Relaxed crystal structures

Ba2Si5N8 (Pmn21), relaxed in r2SCAN:
{"group": "Pmn2_1", "cell": {"a": 5.784, "b": 6.968, "c": 9.387}, "sites": [["Ba", "2a", 0, 0.1201, 0], ["Ba", "2a", 0, 0.1442, 0.3676], ["Si", "2a", 0, 0.5804, 0.9072], ["Si", "2a", 0, 0.6001, 0.4712], ["Si", "2a", 0, 0.9475, 0.6903], ["Si", "4b", 0.2493, 0.6639, 0.1887], ["N", "2a", 0, 0.4235, 0.6031], ["N", "2a", 0, 0.5818, 0.0973], ["N", "2a", 0, 0.8014, 0.8386], ["N", "2a", 0, 0.8242, 0.5327], ["N", "4b", 0.2383, 0.0947, 0.6982], ["N", "4b", 0.2469, 0.554, 0.3611]]}

Li4Sr3Si2N6 (C2/m), relaxed in r2SCAN:
{"group": "C2/m", "cell": {"a": 6.116, "b": 9.649, "c": 6.193, "beta": 89.73}, "sites": [["Li", "8j", 0.1382, 0.324, 0.1206], ["Sr", "2a", 0, 0, 0], ["Sr", "4h", 0, 0.1919, 0.5], ["Si", "4i", 0.39, 0, 0.3277], ["N", "4i", 0.3185, 0, 0.6212], ["N", "8j", 0.1991, 0.3499, 0.7956]]}

LiCaMgSiN3 (C2/m), relaxed in r2SCAN:
{"group": "C2/m", "cell": {"a": 5.55, "b": 9.82, "c": 5.984, "beta": 97.03}, "sites": [["Li", "4i", 0.1804, 0, 0.41], ["Ca", "4g", 0, 0.1804, 0], ["Mg", "4h", 0, 0.2648, 0.5], ["Si", "4i", 0.37, 0, 0.8216], ["N", "4i", 0.3081, 0, 0.1102], ["N", "8j", 0.2464, 0.3549, 0.3103]]}
